Sc2MnCo3 (P-3m1)

Sc2MnCo3 was derived from Sc2MnRh3 (P-3m1; itself a constructed crystal) by replacing Rh by Co.

Structure relaxed by r2SCAN in the program VASP. Relaxed separately: PBEsol (VASP) and the machine-learned potential PET-OMat-S.

Computing times, on virtual CPUs of a shared Intel Xeon server
Method | k-points | One run
r2SCAN (VASP) | 10×10×7 | not given
PBEsol (VASP) | 10×10×7 | not given
mBEEF (VASP) | 10×10×7 | not given
RPA@PBEsol (VASP) | n/a | not given
PET-OMat-S | n/a | under 1 s on 1 CPU
PBEsol+DMFT (w2dynamics) | 12×12×8 | 11 min on 8 CPUs
One run is the wall time to compute the 6-atom cell from scratch, at fixed geometry with those k-points, plus any analysis of its bands, orbitals and charges, which differs between methods. The RPA's time for a cell covers about twenty starts of its program, on the primitive cell and several k-meshes, which count as one run. DMFT's k-points and times are for primitive cells, which can have fewer atoms, and one run covers its bands and all the iterations of its loop.

r2SCAN tends to overstate a metal's moments. The formation energy's elemental references include antiferromagnetic fcc Mn. The density of states is a broadened average over interpolated bands, and can be 20% or more from the value at the Fermi level itself. Bulk Sc2MnCo3 was computed with parallel spins. At its relaxed geometry under PBEsol, one antiparallel start ends about 45 meV per magnetic atom higher, and no other order was tried.

The crystal is trigonal (P-3m1). Its primitive cell in extended XYZ format, in Å:
6
Lattice="4.2913 0 0 -2.1456 3.7164 0 0 0 5.2701" pbc="T T T"
Sc 0 2.478 1.682
Sc 2.146 1.239 3.588
Mn 0 0 0
Co 0 0 2.635
Co 0 2.478 4.425
Co 2.146 1.239 0.845

At 0 K, PET-OMat-S finds no imaginary vibration in a supercell of 48 atoms. The RPA's numerical error is about 5 meV per atom in a crystal with a clear gap and 15 in one without (40 in a magnetic metal), or at times three times that, so it doesn't resolve smaller differences. Its formation energies count from magnetic elements whose own energies can be 0.1 to 0.2 eV per atom off. In RPA@PBEsol (VASP), at the r2SCAN geometry and so with some strain energy, this crystal's formation energy from the elements is −0.222 eV/atom.

Property | r2SCAN | PBEsol | PET-OMat-S
Formation energy (eV/atom) | −0.260 | −0.211 | −0.226
Spin moment per atom (μB) | 0.80 | 0.75 | n/a
Volume per atom (Å³) | 14.01 | 13.30 | 13.98
Bulk modulus (GPa) | n/a | n/a | 121
Density of states at E_F (states/eV per atom) | 0.48 | 0.42 | n/a

It has no band gap in r2SCAN. Dynamical mean-field theory (PBEsol+DMFT in w2dynamics; U = 7.3 eV and J = 0.88 eV on Co d; U = 6 eV and J = 0.76 eV on Mn d) describes the paramagnet at 600 K. Such results depend on U and J. The paramagnet is a metal whose carriers scatter off the localised d electrons of Mn, so no mass enhancement is given. It has unscreened d moments of up to 3.5 μB.